Relaxed structures from a DFT study of Si on In's site at the In core of the 30° Shockley partial in InP (F-43m)

They can include metastable forms and reference structures, such as a clean host or a free molecule. Learned potentials proposed many of the starting structures, and made any amorphous part.

The defect in the dipole's cell (In287P288Si, charge +1), relaxed in r2SCAN:
576
Lattice="22.3452 -20.4671 0.9988 21.172 20.4671 -0.9253 0 0 16.707" pbc="T T T"
P 13.006 9.792 -0.41
In 27.544 7.222 -0.263
P 27.514 9.776 -0.259
In 15.434 10.634 -0.279
In 29.911 10.634 -0.343
P 15.467 13.199 -0.253
P 17.894 6.39 -0.232
P 25.141 6.375 -0.201
In 20.313 7.228 -0.197
P 20.284 9.784 -0.21
In 22.698 10.629 -0.206
P 22.7 13.185 -0.163
In 17.894 14.044 -0.174
In 25.106 14.035 -0.199
P 17.964 16.603 -0.08
P 25.13 16.59 -0.113
In 20.39 17.469 -0.056
In 15.862 0.442 0.032
P 13.524 -0.482 0.14
In 28.011 -2.974 0.229
In 13.551 -3.037 0.294
P 32.942 -3.737 0.356
In 11.179 -6.571 0.486
In 32.942 -6.326 0.48
P 11.229 -4.055 0.496
P 8.741 -7.291 0.621
In 6.348 -3.01 0.74
In 35.341 -2.904 0.871
P 6.391 -0.446 0.875
In 4.057 0.468 0.997
P 42.946 -0.438 1.103
In 40.556 0.432 1.166
P 4.407 3.003 1.249
In 6.859 3.833 1.307
P 35.4 -0.298 1.384
P 6.922 6.391 1.421
In 35.918 3.839 1.547
P 9.975 -0.64 1.633
P 35.943 6.392 1.567
In 9.36 7.207 1.616
P 11.892 2.921 1.717
P 33.511 2.912 1.738
In 31.145 7.277 1.695
P 31.135 9.82 1.729
In 11.797 10.672 1.659
In 14.302 3.826 1.841
P 14.244 6.384 1.76
P 28.758 6.394 1.822
In 16.668 7.231 1.847
P 16.653 9.791 1.82
In 26.311 10.628 1.837
P 19.183 2.976 1.949
P 26.42 2.972 1.948
In 28.808 3.841 1.877
P 21.523 6.378 1.899
In 23.933 7.225 1.888
P 23.903 9.781 1.881
In 19.075 10.634 1.877
P 19.092 13.193 1.918
P 26.306 13.183 1.876
In 21.508 14.044 1.935
P 31.52 -0.309 1.989
In 21.594 3.823 1.962
P 21.565 16.603 2.03
In 23.977 17.468 2.002
P 24.189 -0.44 2.102
In 12.245 0.409 2.143
In 19.351 0.427 2.129
In 26.585 0.421 2.058
P 16.95 -0.427 2.182
P 19.532 -17.478 2.304
In 21.942 -16.612 2.254
P 22.01 -14.055 2.339
In 24.427 -13.201 2.343
In 21.997 -6.394 2.339
P 21.935 -3.838 2.261
In 17.105 -2.981 2.298
In 24.348 -2.992 2.267
Si 33.532 0.705 2.344
In 17.183 -13.216 2.403
P 17.194 -10.659 2.43
P 24.456 -10.639 2.373
In 19.604 -9.802 2.378
In 26.878 -9.787 2.416
P 19.584 -7.244 2.359
P 26.883 -7.22 2.383
In 14.755 -6.406 2.449
P 14.711 -3.85 2.409
P 29.284 -3.776 2.354
In 31.714 -2.897 2.413
In 29.307 -6.355 2.456
In 9.964 -3.105 2.479
P 31.729 -10.682 2.559
In 12.377 -9.822 2.568
P 12.359 -7.274 2.611
P 34.166 -7.214 2.591
In 7.535 -6.441 2.718
In 36.597 -6.384 2.813
P 7.561 -3.889 2.779
In 7.823 0.428 2.805
P 36.652 -3.812 2.9
In 39.109 -3.005 3.011
P 2.966 -0.438 3.103
P 39.334 -0.451 3.224
In 0.577 0.438 3.163
In 36.961 0.408 3.368
P 8.134 2.928 3.379
P 37.115 2.974 3.597
In 10.593 3.725 3.745
P 10.585 6.31 3.726
In 34.775 7.266 3.669
In 32.355 3.962 3.804
P 32.352 6.483 3.776
In 13.001 7.214 3.831
P 13.006 9.79 3.768
In 29.928 10.65 3.83
P 17.887 6.377 3.948
In 27.55 7.242 3.914
P 27.524 9.795 3.917
In 15.429 10.645 3.895
P 15.451 13.214 3.917
P 15.526 2.971 3.967
P 30.01 2.987 3.959
In 17.953 3.819 4.023
In 25.211 3.828 4.03
P 25.149 6.382 3.974
In 20.306 7.224 3.983
P 20.286 9.783 3.967
In 22.7 10.634 3.973
P 22.715 13.194 4.013
In 17.881 14.045 4.007
In 25.125 14.051 3.979
In 30.149 0.425 4.086
P 22.813 2.971 4.057
P 17.939 16.605 4.11
P 25.189 16.613 4.063
In 20.363 17.465 4.125
P 20.59 -0.436 4.203
P 27.774 -0.444 4.168
In 15.663 0.425 4.234
In 22.983 0.421 4.182
P 23.129 -17.473 4.34
In 25.552 -16.61 4.344
In 20.724 -2.988 4.344
In 18.339 -16.615 4.404
P 25.629 -14.053 4.436
In 20.802 -13.202 4.432
P 23.217 -7.237 4.434
In 18.381 -6.395 4.449
P 18.323 -3.841 4.379
P 25.58 -3.838 4.373
In 27.997 -2.987 4.416
P 13.223 -0.437 4.369
P 18.391 -14.058 4.479
In 28.054 -13.206 4.501
P 20.817 -10.644 4.464
P 28.093 -10.642 4.516
In 16.003 -9.802 4.528
In 23.233 -9.795 4.456
P 15.978 -7.251 4.52
In 25.637 -6.395 4.459
P 33.01 -3.736 4.544
In 13.477 -2.988 4.476
P 13.603 -10.661 4.623
In 30.52 -9.793 4.625
P 30.537 -7.215 4.564
In 11.116 -6.363 4.673
In 32.958 -6.326 4.655
P 11.06 -3.771 4.69
P 8.736 -7.264 4.797
In 6.434 -3.002 4.909
In 35.468 -2.987 5.021
P 6.733 -0.441 4.999
In 4.287 0.427 5.139
In 33.617 0.66 5.065
P 42.862 -0.441 5.289
In 40.472 0.431 5.367
P 4.443 2.982 5.415
P 35.82 -0.477 5.466
In 6.883 3.816 5.465
P 6.932 6.379 5.583
In 35.958 3.915 5.688
P 35.979 6.455 5.747
P 33.575 3.086 5.833
In 9.363 7.206 5.783
In 11.795 10.671 5.836
P 11.84 2.886 5.925
P 14.229 6.361 5.942
In 31.146 7.278 5.891
P 31.135 9.822 5.906
In 14.273 3.795 6.031
In 28.795 3.846 6.034
P 28.756 6.398 5.996
In 16.656 7.221 6.022
P 16.646 9.784 5.991
In 26.309 10.622 6.016
P 31.505 -0.38 6.128
P 19.19 2.977 6.123
P 26.411 2.971 6.122
In 21.601 3.823 6.139
P 21.526 6.378 6.075
In 23.936 7.223 6.064
P 23.902 9.778 6.058
In 19.07 10.629 6.053
P 19.091 13.189 6.089
P 26.299 13.176 6.06
In 21.508 14.045 6.106
P 21.569 16.604 6.195
In 23.981 17.477 6.16
P 16.972 -0.436 6.28
P 24.17 -0.442 6.289
In 19.367 0.427 6.265
In 26.562 0.42 6.252
In 21.926 -16.613 6.435
P 21.934 -3.836 6.445
In 24.346 -2.992 6.447
P 19.514 -17.481 6.484
P 22 -14.056 6.515
In 24.416 -13.197 6.521
P 24.449 -10.639 6.548
P 19.587 -7.233 6.543
In 22 -6.391 6.519
P 14.713 -3.859 6.535
P 29.271 -3.809 6.525
In 17.105 -2.988 6.454
In 17.213 -13.182 6.582
P 17.207 -10.631 6.614
In 19.616 -9.788 6.559
In 26.871 -9.795 6.596
P 26.872 -7.232 6.559
In 14.761 -6.413 6.606
In 29.296 -6.377 6.635
In 31.693 -2.913 6.561
In 12.104 0.401 6.565
P 31.728 -10.684 6.731
In 12.377 -9.828 6.704
P 12.363 -7.28 6.699
P 34.163 -7.219 6.773
In 7.529 -6.456 6.907
In 9.927 -3.105 6.92
In 36.597 -6.405 7.014
P 7.528 -3.909 7.001
P 36.65 -3.845 7.13
In 39.087 -2.992 7.209
P 2.993 -0.427 7.191
In 7.677 0.443 7.235
In 0.596 0.436 7.279
P 39.281 -0.436 7.456
In 36.894 0.469 7.605
P 8.087 2.963 7.582
P 9.93 -0.631 7.744
P 37.094 3.017 7.767
In 34.764 7.287 7.849
In 10.559 3.743 7.941
In 32.365 3.885 7.942
P 10.573 6.323 7.905
P 13.005 9.79 7.945
P 32.362 6.439 7.951
In 12.995 7.216 8.008
In 29.915 10.631 8.009
P 15.556 2.976 8.141
P 29.999 3 8.114
P 17.893 6.393 8.124
In 27.548 7.222 8.097
P 20.283 9.786 8.146
P 27.516 9.776 8.096
In 15.433 10.632 8.076
P 15.464 13.195 8.104
In 30.198 0.458 8.178
P 22.811 2.967 8.239
In 17.968 3.84 8.195
In 25.214 3.819 8.213
P 25.144 6.373 8.153
In 20.313 7.23 8.16
In 22.697 10.63 8.151
P 22.697 13.187 8.193
In 17.889 14.044 8.181
In 25.104 14.035 8.158
P 25.126 16.591 8.243
P 27.806 -0.434 8.324
P 17.96 16.603 8.28
In 20.384 17.47 8.301
P 20.546 -0.431 8.387
In 15.863 0.442 8.387
In 22.952 0.414 8.366
P 23.135 -17.476 8.507
In 25.56 -16.616 8.503
P 25.583 -3.837 8.547
In 20.707 -2.983 8.52
P 13.525 -0.481 8.494
In 18.331 -16.614 8.587
P 25.631 -14.059 8.601
In 20.804 -13.202 8.613
P 20.821 -10.645 8.642
In 23.235 -9.796 8.636
P 23.22 -7.239 8.611
In 18.368 -6.387 8.628
In 25.637 -6.394 8.635
P 18.3 -3.831 8.558
In 13.552 -3.036 8.648
In 28.001 -2.98 8.582
P 18.395 -14.056 8.658
In 28.06 -13.224 8.668
P 28.092 -10.657 8.69
In 15.989 -9.792 8.708
P 15.959 -7.236 8.701
P 30.53 -7.23 8.741
P 32.979 -3.743 8.714
P 13.578 -10.627 8.803
In 30.517 -9.805 8.802
In 11.18 -6.571 8.84
In 32.949 -6.326 8.833
P 11.23 -4.055 8.85
P 8.743 -7.294 8.973
In 6.346 -3.012 9.097
In 35.416 -2.932 9.205
P 6.386 -0.447 9.231
In 4.049 0.465 9.353
P 42.943 -0.438 9.455
In 40.549 0.426 9.521
P 35.622 -0.4 9.638
P 4.403 3 9.605
In 6.856 3.831 9.662
P 6.919 6.388 9.775
In 35.926 3.893 9.88
P 35.973 6.44 9.917
P 9.974 -0.641 9.988
P 33.524 3.122 10.034
In 9.358 7.203 9.969
In 11.793 10.67 10.014
P 11.891 2.921 10.071
P 14.243 6.385 10.115
In 31.153 7.275 10.051
P 31.138 9.82 10.082
In 14.302 3.827 10.196
In 28.826 3.825 10.234
P 28.767 6.383 10.175
In 16.667 7.233 10.203
In 23.938 7.222 10.245
P 16.65 9.793 10.178
P 23.906 9.779 10.235
In 19.071 10.636 10.233
In 26.314 10.626 10.193
P 26.307 13.181 10.23
P 31.27 -0.456 10.305
P 19.186 2.977 10.304
P 26.431 2.967 10.301
In 21.599 3.821 10.319
P 21.527 6.377 10.254
P 19.087 13.196 10.276
In 21.503 14.047 10.291
In 26.585 0.415 10.408
P 21.558 16.606 10.389
In 23.971 17.469 10.358
P 16.956 -0.425 10.537
P 24.186 -0.442 10.453
In 12.244 0.409 10.497
In 19.36 0.427 10.485
In 21.933 -16.62 10.609
P 21.933 -3.836 10.613
In 24.345 -2.993 10.617
P 19.523 -17.483 10.657
P 22.005 -14.062 10.692
In 24.421 -13.212 10.697
P 24.445 -10.653 10.726
In 19.614 -9.791 10.731
P 19.587 -7.236 10.712
P 26.857 -7.25 10.736
In 21.998 -6.391 10.691
P 29.233 -3.842 10.702
In 17.108 -2.979 10.652
In 31.65 -2.955 10.734
In 33.509 0.656 10.666
In 17.205 -13.188 10.756
P 17.205 -10.636 10.783
In 26.866 -9.81 10.769
In 14.757 -6.403 10.803
In 29.277 -6.4 10.808
P 14.713 -3.847 10.763
In 9.964 -3.107 10.833
P 31.726 -10.687 10.912
In 12.379 -9.819 10.924
P 34.162 -7.22 10.949
P 12.361 -7.27 10.965
In 7.539 -6.448 11.074
P 7.562 -3.895 11.133
In 36.595 -6.401 11.181
In 7.821 0.427 11.159
P 36.653 -3.84 11.278
In 39.1 -3.009 11.375
P 2.954 -0.437 11.461
In 0.56 0.434 11.525
P 39.361 -0.46 11.599
In 36.977 0.377 11.714
P 8.133 2.928 11.733
P 37.095 2.959 11.931
In 34.778 7.271 12.02
In 10.591 3.725 12.099
P 10.583 6.31 12.081
P 32.351 6.507 12.148
P 13.004 9.791 12.124
In 32.377 3.983 12.151
In 12.999 7.215 12.185
In 29.936 10.636 12.192
P 15.527 2.97 12.321
P 30.037 2.965 12.308
P 17.887 6.376 12.301
P 25.158 6.376 12.329
In 20.307 7.224 12.335
In 27.562 7.235 12.267
P 20.286 9.782 12.32
P 27.529 9.789 12.271
In 15.427 10.646 12.258
In 22.701 10.633 12.325
P 15.446 13.214 12.291
In 25.125 14.051 12.332
In 30.118 0.388 12.431
P 22.822 2.969 12.413
In 17.953 3.818 12.376
In 25.223 3.819 12.386
P 22.715 13.193 12.365
In 17.875 14.047 12.367
P 25.19 16.613 12.415
P 27.736 -0.456 12.539
In 23 0.419 12.544
P 17.93 16.606 12.478
In 20.354 17.467 12.487
P 20.601 -0.434 12.561
In 15.665 0.425 12.587
P 23.121 -17.476 12.698
In 25.545 -16.615 12.699
P 18.325 -3.838 12.734
P 25.563 -3.849 12.726
In 20.728 -2.987 12.699
P 13.225 -0.437 12.722
In 18.316 -16.627 12.756
P 18.39 -14.066 12.831
P 25.625 -14.058 12.791
In 20.799 -13.208 12.786
P 20.814 -10.649 12.818
In 23.228 -9.801 12.811
P 23.209 -7.244 12.788
In 18.384 -6.392 12.804
In 25.627 -6.405 12.812
In 13.478 -2.989 12.83
In 27.979 -2.999 12.761
In 28.051 -13.212 12.856
P 28.089 -10.649 12.87
In 16.006 -9.797 12.882
P 15.98 -7.246 12.874
P 30.531 -7.227 12.916
P 32.985 -3.734 12.884
P 13.606 -10.655 12.979
In 30.517 -9.801 12.98
In 11.117 -6.365 13.028
In 32.948 -6.319 13.006
P 11.061 -3.773 13.044
P 8.74 -7.275 13.154
In 6.435 -3.003 13.261
In 35.446 -2.979 13.377
P 6.731 -0.442 13.352
In 4.285 0.426 13.492
In 33.588 0.641 13.459
P 42.848 -0.439 13.661
P 35.821 -0.479 13.846
In 40.451 0.426 13.752
P 4.443 2.981 13.769
In 6.882 3.816 13.818
P 6.932 6.379 13.939
In 35.949 3.901 14.03
P 35.981 6.444 14.097
In 9.363 7.207 14.139
P 33.57 3.085 14.205
In 11.793 10.678 14.191
P 11.841 2.886 14.278
P 14.229 6.361 14.295
In 31.157 7.26 14.273
P 16.648 9.781 14.347
P 31.139 9.808 14.276
In 14.273 3.795 14.383
In 28.816 3.835 14.371
P 21.527 6.376 14.427
P 28.762 6.389 14.353
In 16.656 7.219 14.376
In 23.937 7.221 14.413
P 23.903 9.776 14.409
In 19.071 10.627 14.406
In 26.311 10.62 14.366
P 19.095 13.187 14.443
P 26.3 13.174 14.411
P 31.469 -0.387 14.508
P 19.191 2.976 14.476
P 26.427 2.967 14.482
In 21.602 3.822 14.49
In 21.51 14.044 14.459
P 21.573 16.603 14.547
In 23.983 17.477 14.512
P 16.974 -0.437 14.633
In 19.369 0.425 14.618
In 26.584 0.416 14.636
P 24.186 -0.44 14.661
P 19.499 -17.484 14.84
In 21.914 -16.617 14.791
P 21.935 -3.835 14.802
In 17.105 -2.989 14.808
In 24.348 -2.992 14.804
P 21.995 -14.06 14.872
In 17.211 -13.186 14.93
In 24.411 -13.201 14.876
P 24.444 -10.643 14.903
In 19.615 -9.79 14.912
In 26.867 -9.8 14.949
P 19.587 -7.235 14.898
P 26.864 -7.238 14.912
In 22 -6.391 14.875
P 14.713 -3.86 14.89
P 29.252 -3.821 14.872
In 31.663 -2.911 14.895
In 12.104 0.401 14.917
P 17.207 -10.635 14.968
In 14.761 -6.415 14.961
In 29.287 -6.385 14.981
P 31.728 -10.683 15.088
In 12.378 -9.832 15.061
P 12.363 -7.284 15.056
P 34.158 -7.21 15.127
In 7.531 -6.458 15.259
In 9.928 -3.105 15.272
In 36.585 -6.382 15.381
P 7.53 -3.91 15.352
P 36.619 -3.811 15.511
P 2.996 -0.427 15.546
In 39.068 -2.985 15.571
In 0.601 0.437 15.635
In 7.679 0.444 15.585
P 39.23 -0.429 15.852
P 8.089 2.964 15.935
In 36.823 0.475 15.985
P 9.931 -0.631 16.096
P 37.079 3.013 16.128
In 34.764 7.27 16.198
In 10.56 3.744 16.295
In 32.381 3.826 16.312
P 10.575 6.324 16.259
P 32.375 6.389 16.34
In 12.996 7.217 16.361
P 15.555 2.975 16.493
P 29.996 3.009 16.481
In 17.968 3.838 16.546
In 30.254 0.478 16.561
P 22.811 2.967 16.591
In 25.213 3.822 16.561
P 20.544 -0.432 16.743
P 27.861 -0.424 16.717
In 22.949 0.414 16.724
P 23.136 -17.475 16.859
In 18.326 -16.618 16.947
In 25.561 -16.614 16.856
P 18.299 -3.834 16.913
P 25.592 -3.83 16.905
In 20.706 -2.985 16.876
P 18.386 -14.061 17.012
P 25.631 -14.056 16.955
In 20.798 -13.204 16.969
In 28.06 -13.22 17.022
P 28.092 -10.653 17.044
P 20.82 -10.646 16.996
In 23.235 -9.795 16.991
P 23.224 -7.236 16.966
In 18.366 -6.391 16.983
In 25.642 -6.389 16.991
In 15.986 -9.8 17.061
P 15.958 -7.244 17.056
P 30.526 -7.223 17.093
P 13.577 -10.643 17.159
In 30.516 -9.801 17.157
